Relaxed structures: Cmc21 SrBi2Ta2O9(100) on Fd-3m MgAl2O4(100)

1 cell of SrBi2Ta2O9(100) on 1 of MgAl2O4(100), with [010] along [011]; the film is strained by +3.3% and +3.0% in the plane and −2.0% along its normal. The learned potential PET-MAD placed the film on the substrate, for up to three pairs of terminations. DFT then relaxed up to 6 Å on each side of the interface, with the rest of the substrate held and the rest of the film rigid, and the same atoms of each slab alone.

The interface (18 Al, 8 Bi, 9 Mg, 72 O, 4 Sr and 8 Ta atoms), relaxed in r2SCAN+rVV10:
119
Lattice="5.7005 0 0 0 5.7005 0 0 0 56" pbc="T T F"
O 1.285 3.203 6.617
O 4.088 4.568 7.165
Al 5.66 3.941 7.25
Mg 2.751 3.095 7.788
O 5.614 1.124 8.861
Al 4.183 5.614 8.9
O 2.785 1.272 8.967
O 0.094 4.374 8.991
Al 1.347 0.054 9.225
O 2.715 4.439 9.236
Mg 0.008 2.702 10.031
O 4.086 0.012 10.91
O 1.56 0.078 11.029
Al 2.87 1.448 11.053
Al 2.835 4.282 11.074
O 1.573 2.844 11.177
O 4.125 2.849 11.154
Mg 5.639 5.698 12.076
O 2.85 1.578 12.967
O 2.85 4.122 12.967
Al 1.425 2.85 13.076
Al 4.275 2.85 13.076
O 0 1.578 13.184
O 0 4.122 13.184
Mg 2.85 0 14.083
O 1.272 2.85 14.983
O 4.429 2.85 14.983
Al 0 1.425 15.091
Al 0 4.275 15.091
O 1.272 0 15.2
O 4.429 0 15.2
Mg 2.85 2.85 16.099
O 0 1.272 16.998
O 0 4.429 16.998
Al 1.425 0 17.107
Al 4.275 0 17.107
O 2.85 1.272 17.215
O 2.85 4.429 17.215
Mg 0 2.85 18.114
O 1.578 0 19.014
O 4.122 0 19.014
Al 2.85 1.425 19.122
Al 2.85 4.275 19.122
O 1.578 2.85 19.23
O 4.122 2.85 19.23
Mg 0 0 20.131
O 2.854 1.577 21.037
O 2.854 4.124 21.038
Al 1.432 2.851 21.148
Al 4.281 2.85 21.122
O 0.01 1.584 21.24
O 0.009 4.116 21.241
Mg 2.864 0.001 22.179
O 4.442 2.85 23.032
Al 5.662 1.408 23.139
O 1.269 2.85 23.074
Al 5.661 4.292 23.14
O 4.461 0 23.246
O 1.252 5.699 23.285
Mg 2.917 2.857 24.139
O 0.036 1.358 25.117
O 0.032 4.342 25.122
Al 1.389 5.698 25.133
O 2.628 1.34 25.348
O 2.635 4.368 25.352
Bi 4.149 0.018 26.154
Bi 0.889 2.854 26.467
O 4.495 2.807 27.238
O 1.123 5.699 27.17
Ta 1.266 0.062 29.035
O 2.761 1.394 29.078
Ta 4.103 2.909 29.053
O 2.712 4.239 29.07
O 5.641 1.443 29.384
O 5.558 4.3 29.374
Sr 4.149 0.116 31.087
O 3.945 2.757 31.087
Sr 1.331 2.964 31.087
O 1.55 5.624 31.087
O 5.671 1.463 32.778
O 5.532 4.305 32.768
Ta 1.314 0.111 33.126
O 2.802 1.354 33.129
Ta 4.167 2.964 33.123
O 2.702 4.214 33.118
O 4.5 2.743 34.958
O 0.976 5.581 34.954
Bi 1.08 3.393 35.936
Bi 4.326 0.545 35.953
O 2.831 1.68 37.115
O 2.608 4.53 37.12
O 5.679 1.678 37.195
O 5.46 4.529 37.194
Bi 1.477 0.544 38.36
Bi 3.931 3.393 38.379
O 1.647 2.744 39.347
O 3.828 5.581 39.351
Ta 4.167 0.112 41.18
O 5.651 1.356 41.173
Ta 1.318 2.964 41.183
O 5.555 4.217 41.191
O 2.818 1.461 41.528
O 2.684 4.303 41.534
Sr 1.299 0.116 43.218
O 1.094 2.757 43.218
Sr 4.181 2.964 43.219
O 4.4 5.624 43.218
O 2.802 1.444 44.831
O 2.687 4.295 44.824
Ta 4.153 0.108 45.235
Ta 1.333 2.957 45.237
O 5.615 1.384 45.281
O 5.577 4.234 45.277
O 1.872 2.811 47.04
O 3.613 5.656 47.039
Bi 1.856 0.249 48.293
Bi 3.637 3.1 48.289
O 3.009 1.503 49.413
O 2.495 4.356 49.417

The strained slab of Cmc21 SrBi2Ta2O9(100) alone (8 Bi, 36 O, 4 Sr and 8 Ta atoms), relaxed in r2SCAN+rVV10:
56
Lattice="5.7005 0 0 0 5.7005 0 0 0 38.4" pbc="T T F"
O 0.107 1.496 6.939
O 5.377 4.347 6.938
Bi 4.697 0.219 8.06
Bi 0.791 3.07 8.055
O 4.728 2.808 9.315
O 0.763 5.651 9.315
Ta 1.308 0.106 11.116
O 2.772 1.381 11.069
Ta 4.184 2.956 11.115
O 2.718 4.231 11.077
O 5.656 1.448 11.523
O 5.533 4.298 11.529
Sr 4.15 0.116 13.135
O 3.945 2.757 13.136
Sr 1.332 2.965 13.136
O 1.551 5.624 13.135
O 5.672 1.463 14.826
O 5.532 4.306 14.816
Ta 1.315 0.112 15.174
O 2.803 1.354 15.178
Ta 4.168 2.964 15.171
O 2.703 4.214 15.166
O 4.501 2.743 17.006
O 0.977 5.581 17.002
Bi 4.326 0.545 18.002
Bi 1.081 3.393 17.984
O 2.832 1.681 19.164
O 5.68 1.678 19.244
O 2.608 4.53 19.169
O 5.461 4.53 19.242
Bi 1.478 0.545 20.408
Bi 3.931 3.393 20.427
O 1.648 2.745 21.395
O 3.829 5.582 21.399
Ta 4.167 0.112 23.228
O 5.652 1.357 23.222
Ta 1.319 2.964 23.232
O 5.556 4.218 23.239
O 2.818 1.461 23.577
O 2.685 4.304 23.582
Sr 1.3 0.116 25.266
O 1.095 2.757 25.267
Sr 4.182 2.965 25.267
O 4.401 5.624 25.266
O 2.803 1.444 26.879
O 2.688 4.296 26.872
Ta 4.154 0.108 27.284
O 5.616 1.385 27.329
Ta 1.334 2.958 27.285
O 5.578 4.235 27.325
O 1.873 2.811 29.089
O 3.614 5.657 29.088
Bi 1.857 0.25 30.342
Bi 3.638 3.101 30.337
O 3.01 1.503 31.461
O 2.496 4.356 31.465
